Relaxed surfaces of TePuO (P4/nmm)

Miller indices refer to the conventional cell with roughly a = 4.0 Å, c = 7.5 Å. A slab's termination, or an adsorbate's site, needn't be the most stable one. Unless it was free, the lattice is the bulk crystal's, which may come from another functional.

A (112) slab (20 O, 20 Pu and 20 Te atoms), relaxed in r2SCAN:
60
Lattice="11.0073 0 0 5.2173 9.7431 0 0 0 25.4248" pbc="T T F"
Te 10.911 1.579 7.347
Te 8.016 6.451 7.347
Te 8.517 0.139 7.486
Te 5.622 5.011 7.486
Pu 10.85 4.849 8.056
Pu 7.955 9.721 8.056
O 3.506 2.006 8.363
O 12.999 4.561 8.364
O 11.618 6.877 8.363
O 10.104 9.432 8.364
Pu 5.761 1.793 8.687
Pu 13.873 6.665 8.687
Te 8.366 3.354 9.798
Te 5.471 8.226 9.798
Pu 2.725 3.279 10.071
Pu 10.838 8.151 10.071
O 6.476 0.543 10.507
O 5.012 3.007 10.507
O 3.581 5.415 10.507
O 13.124 7.878 10.507
Pu 8.778 0.309 10.883
Pu 5.884 5.181 10.883
Te 3.051 0.169 11.065
Te 11.164 5.041 11.065
Te 11.313 1.824 12.01
Te 8.418 6.696 12.01
Pu 5.642 1.735 12.342
Pu 13.755 6.606 12.342
O 7.963 1.457 12.712
O 6.519 3.882 12.711
O 5.068 6.328 12.712
O 14.632 8.754 12.711
Pu 8.818 3.64 13.081
Pu 5.923 8.512 13.081
Te 3.155 3.538 13.414
Te 11.268 8.41 13.414
Te 3.306 0.319 14.359
Te 11.418 5.19 14.359
Pu 8.576 0.196 14.539
Pu 5.681 5.067 14.539
O 9.465 2.339 14.917
O 8.003 4.805 14.916
O 6.57 7.211 14.917
O 16.115 9.676 14.916
Pu 11.745 2.081 15.353
Pu 8.85 6.953 15.353
Te 6.106 2.002 15.625
Te 14.218 6.873 15.625
Pu 8.708 3.569 16.736
Pu 5.813 8.44 16.736
O 1.477 0.789 17.062
O 10.971 3.344 17.059
O 9.59 5.66 17.062
O 8.076 8.215 17.059
Pu 3.625 0.501 17.368
Pu 11.737 5.373 17.368
Te 8.854 0.337 17.938
Te 5.959 5.209 17.938
Te 3.565 3.77 18.078
Te 11.677 8.641 18.078

A (101) slab (12 O, 12 Pu and 12 Te atoms, net moment 1.7 μB), relaxed in r2SCAN with the first 14 atoms held:
36
Lattice="8.0074 0 0 -0.0484 8.5963 0 0 0 25.8816" pbc="T T F"
Te 2.969 8.455 11.167
Te 6.973 8.455 11.167
O 3.016 3.275 11.632
O 7.02 3.275 11.632
Pu 1.038 2.196 12.202
Pu 5.042 2.196 12.202
Pu 2.966 5.288 12.838
Pu 6.969 5.288 12.838
O 0.988 4.209 13.407
O 4.991 4.209 13.407
Te 0.986 7.625 13.872
Te 4.99 7.625 13.872
Te 3.017 1.73 14.714
Te 7.021 1.73 14.714
Te 2.669 6.472 7.222
O 3.031 1.43 8.147
O 6.994 1.25 8.151
Pu 4.958 0.325 8.733
Pu 1.063 0.401 8.679
Pu 3.026 3.384 9.327
Te 0.852 5.833 9.267
Pu 6.986 3.245 9.36
O 4.992 2.267 9.844
O 1.018 2.37 9.796
Te 5.132 5.701 10.043
O 2.999 5.101 15.208
O 7.022 5.149 15.157
Pu 0.984 4.085 15.749
Pu 5.015 4.124 15.744
Pu 2.992 7.093 16.284
Pu 7.031 7.112 16.281
O 1.021 6.112 16.838
O 5.016 6.169 16.821
Te 1.065 1.483 17.694
Te 4.52 2.166 18.196
Te 7.058 3.198 18.591

A (201) slab (24 O, 24 Pu and 24 Te atoms, net moment 0.8 μB), relaxed in r2SCAN with the first 26 atoms held:
72
Lattice="8.0074 0 0 -0.0968 15.7269 0 0 0 26.8734" pbc="T T F"
Te 0.938 12.876 11.498
Te 4.942 12.876 11.498
Pu 2.966 3.48 11.902
Pu 6.969 3.48 11.902
O 0.988 2.3 12.213
O 4.991 2.3 12.213
O 2.968 10.166 12.212
O 6.971 10.166 12.212
Pu 0.99 8.986 12.524
Pu 4.994 8.986 12.524
Te 2.921 15.317 12.928
Te 6.924 15.317 12.928
Te 0.986 5.523 13.437
Te 4.99 5.523 13.437
Pu 2.917 11.855 13.841
Pu 6.921 11.855 13.841
O 3.016 2.813 14.151
O 7.02 2.813 14.151
O 0.939 10.675 14.152
O 4.943 10.675 14.152
Pu 1.038 1.633 14.463
Pu 5.042 1.633 14.463
Te 2.969 7.965 14.867
Te 6.973 7.965 14.867
Te 0.938 13.898 15.376
Te 4.942 13.898 15.376
Te 4.883 12.203 7.389
Te 7.426 13.18 7.891
Te 1.026 4.668 8.026
Pu 3.002 2.189 8.18
Pu 7.015 2.228 8.191
O 2.967 9.041 8.44
O 6.938 9.016 8.426
O 5.035 1.137 8.456
O 0.997 1.157 8.482
Te 2.817 13.716 8.487
Pu 0.949 8.001 8.764
Pu 4.952 8.011 8.823
Te 5.006 4.475 9.13
Pu 2.961 10.812 9.967
Pu 6.96 10.802 9.963
O 0.942 9.723 10.24
O 2.986 1.739 10.318
O 7.024 1.714 10.327
O 4.936 9.64 10.311
Pu 4.997 0.53 10.64
Pu 0.995 0.52 10.656
Te 2.925 6.857 10.931
Te 7.02 6.86 10.939
Pu 3.023 4.528 15.718
Pu 7.013 4.523 15.73
O 2.94 11.226 16.044
O 1.017 3.333 16.072
O 5.024 3.374 16.078
O 6.942 11.156 16.071
Pu 0.971 10.056 16.395
Pu 4.947 10.133 16.421
Te 6.957 0.545 16.96
Te 3.143 0.552 17.013
Pu 6.996 12.912 17.61
Pu 2.858 12.848 17.676
O 0.852 11.732 17.827
O 2.95 3.709 17.948
O 4.973 11.887 17.925
O 7.157 3.665 18.029
Pu 1.053 2.589 18.133
Pu 5.087 2.855 18.179
Te 4.543 6.013 18.329
Te 0.978 7.609 18.472
Te 5.969 8.312 18.952
Te 2.945 9.431 19.137
Te 0.903 14.821 19.425

A (212) slab (16 O, 16 Pu and 16 Te atoms, net moment 0.2 μB), relaxed in r2SCAN:
48
Lattice="8.5964 0 0 1.916 8.7482 0 0 0 28.2704" pbc="T T F"
Te 2.316 1.768 7.429
Pu 10.221 8.601 8.032
O 7.302 1.774 8.183
Te 4.854 7.969 8.285
Te 2.091 5.494 8.858
O 8.342 8.056 8.918
Pu 5.277 1.211 9.269
Pu 8.336 3.309 9.507
O 7.223 5.208 9.748
O 6.327 2.781 10.51
Pu 8.346 6.854 10.823
Te 0.27 0.434 10.923
Te 2.919 2.648 10.874
Pu 5.266 4.845 10.875
O 5.321 0.244 11.251
O 6.279 6.502 11.977
Te 2.897 6.251 12.444
Pu 5.239 8.502 12.409
Te 8.771 4.09 12.507
Pu 6.431 1.815 12.704
O 5.396 3.905 12.904
O 4.437 1.358 13.717
Pu 3.316 3.379 14.035
Te 8.767 7.706 14.021
Te 1.012 1.194 14.226
Pu 6.437 5.495 14.292
O 5.387 7.584 14.498
O 4.441 5.031 15.325
Pu 3.316 7.086 15.617
Te 6.909 2.669 15.829
Te 9.601 4.843 15.75
Pu 4.542 0.362 15.869
O 3.54 2.46 16.214
O 4.497 8.689 16.993
Te 9.508 8.504 17.345
Pu 1.432 2.085 17.42
Pu 4.543 4.06 17.421
Te 6.893 6.299 17.405
O 3.477 6.168 17.732
O 2.587 3.724 18.508
Pu 1.464 5.63 18.76
Pu 4.531 7.753 19.024
O 1.451 0.884 19.337
Te 7.699 3.444 19.393
Te 4.949 0.976 20.065
O 2.501 7.156 20.081
Pu 8.166 0.338 20.238
Te 7.482 7.153 20.861

A (101) slab (12 O, 12 Pu and 12 Te atoms), relaxed in r2SCAN:
36
Lattice="8.0074 0 0 -0.0484 8.5963 0 0 0 25.0392" pbc="T T F"
Te 2.53 6.235 7.581
Te 6.533 6.235 7.581
O 2.987 1.317 8.199
O 6.991 1.317 8.199
Pu 1.003 0.271 8.721
Pu 5.007 0.271 8.721
Pu 2.984 3.262 9.369
Pu 6.988 3.262 9.369
O 1 2.266 9.867
O 5.003 2.266 9.867
Te 1.084 5.708 10.013
Te 5.088 5.708 10.013
Te 2.97 8.429 11.193
Te 6.973 8.429 11.193
O 3.031 3.257 11.663
O 7.034 3.257 11.663
Pu 1.041 2.146 12.248
Pu 5.045 2.146 12.248
Pu 2.963 5.339 12.79
Pu 6.967 5.339 12.79
O 0.973 4.227 13.374
O 4.977 4.227 13.374
Te 0.986 7.651 13.844
Te 4.99 7.651 13.844
Te 2.92 1.776 15.025
Te 6.924 1.776 15.025
O 3.004 5.218 15.17
O 7.008 5.218 15.17
Pu 1.02 4.222 15.669
Pu 5.023 4.222 15.669
Pu 3.001 7.213 16.316
Pu 7.005 7.213 16.316
O 1.017 6.167 16.838
O 5.02 6.167 16.838
Te 1.475 1.25 17.457
Te 5.479 1.25 17.457

A (100) slab (8 O, 8 Pu and 8 Te atoms), relaxed in r2SCAN:
24
Lattice="4.0104 0 0 0 7.6037 0 0 0 29.279" pbc="T T F"
Te 3.008 4.653 7.481
O 1.003 0.244 7.751
Pu 3.008 1.241 7.865
Pu 1.003 6.333 9.523
Te 1.003 2.906 9.647
O 3.008 7.579 9.662
O 1.003 0 11.607
Te 3.008 4.838 11.639
Pu 3.008 1.2 11.701
Te 1.003 2.819 13.624
Pu 1.003 6.398 13.598
O 3.008 0.015 13.66
O 1.003 0.035 15.62
Pu 3.008 1.256 15.682
Te 3.008 4.835 15.656
Te 1.003 2.817 17.641
Pu 1.003 6.454 17.579
O 3.008 0.05 17.673
O 1.003 0.076 19.617
Te 3.008 4.748 19.634
Pu 3.008 1.322 19.756
Pu 1.003 6.414 21.415
O 3.008 7.412 21.529
Te 1.003 3.002 21.799
